Relaxed structures from a DFT study of RuO4 adsorbed on a free monolayer of MoS2, with one top S in 16 missing

They can include metastable forms and reference structures, such as a clean host or a free molecule. Learned potentials proposed many of the starting structures, and made any amorphous part.

A slab (Mo16O4RuS31), relaxed in r2SCAN+rVV10 with the first atom held:
52
Lattice="12.6927 0 0 -6.3464 10.9922 0 0 0 20" pbc="T T F"
S 1.587 0.916 5.052
S 6.337 9.172 4.916
S 11.088 0.917 5.045
S 7.911 6.421 5.046
S 4.749 0.927 5.077
S 7.915 0.926 5.07
S -0.005 3.678 5.062
S 3.168 3.671 5.076
S 6.332 3.669 5.07
S 9.506 3.673 5.064
S -1.592 6.426 5.062
S 1.582 6.426 5.07
S 4.762 6.421 5.055
S -3.188 9.186 5.052
S -0.011 9.178 5.076
S 3.167 9.183 5.055
Mo -0.009 1.829 6.602
Mo 3.159 1.831 6.628
Mo 6.334 1.842 6.632
Mo 9.509 1.834 6.615
Mo -1.598 4.59 6.617
Mo 1.581 4.591 6.625
Mo 4.759 4.598 6.625
Mo 7.915 4.595 6.615
Mo -3.195 7.347 6.602
Mo -0.008 7.343 6.625
Mo 3.181 7.349 6.614
Mo 6.339 7.411 6.561
Mo -4.832 10.051 6.564
Mo -1.609 10.089 6.628
Mo 1.587 10.092 6.624
Mo 4.813 10.053 6.561
O 6.334 9.17 7.649
S 11.118 0.882 8.143
S 7.895 6.465 8.143
S 1.545 0.87 8.158
S 4.741 0.922 8.189
S 7.931 0.926 8.183
S -0.011 3.661 8.168
S 3.166 3.674 8.182
S 6.34 3.683 8.183
S 9.508 3.674 8.171
S -1.61 6.429 8.168
S 1.591 6.431 8.175
S 4.793 6.474 8.161
S -3.248 9.173 8.158
S -0.01 9.174 8.182
S 3.229 9.184 8.161
O 7.182 7.995 10.462
Ru 5.708 8.808 10.543
O 5.739 10.491 10.463
O 4.479 8.097 11.435

A slab (Mo16O4RuS31), relaxed in r2SCAN+rVV10 with the first atom held:
52
Lattice="12.6927 0 0 -6.3464 10.9922 0 0 0 20" pbc="T T F"
S 1.587 0.916 5.052
S 6.337 9.172 4.916
S 11.088 0.917 5.046
S 7.911 6.421 5.046
S 4.749 0.927 5.077
S 7.916 0.927 5.071
S -0.006 3.678 5.062
S 3.168 3.671 5.076
S 6.332 3.669 5.071
S 9.506 3.673 5.065
S -1.592 6.426 5.062
S 1.582 6.426 5.07
S 4.762 6.421 5.055
S -3.187 9.185 5.052
S -0.011 9.178 5.076
S 3.167 9.183 5.055
Mo -0.009 1.829 6.602
Mo 3.159 1.831 6.628
Mo 6.334 1.842 6.633
Mo 9.509 1.834 6.615
Mo -1.598 4.59 6.618
Mo 1.581 4.591 6.625
Mo 4.759 4.597 6.625
Mo 7.915 4.595 6.615
Mo -3.195 7.347 6.602
Mo -0.008 7.343 6.625
Mo 3.181 7.349 6.614
Mo 6.339 7.411 6.561
Mo -4.832 10.051 6.564
Mo -1.609 10.089 6.628
Mo 1.587 10.092 6.624
Mo 4.813 10.053 6.561
O 6.335 9.17 7.649
S 11.119 0.881 8.144
S 7.895 6.465 8.144
S 1.545 0.87 8.158
S 4.741 0.922 8.189
S 7.931 0.926 8.184
S -0.011 3.661 8.168
S 3.166 3.674 8.182
S 6.339 3.683 8.184
S 9.508 3.674 8.171
S -1.609 6.429 8.168
S 1.591 6.431 8.175
S 4.793 6.474 8.161
S -3.248 9.173 8.158
S -0.009 9.174 8.182
S 3.229 9.183 8.161
O 7.178 7.997 10.469
Ru 5.699 8.8 10.546
O 5.719 10.484 10.475
O 4.466 8.075 11.422
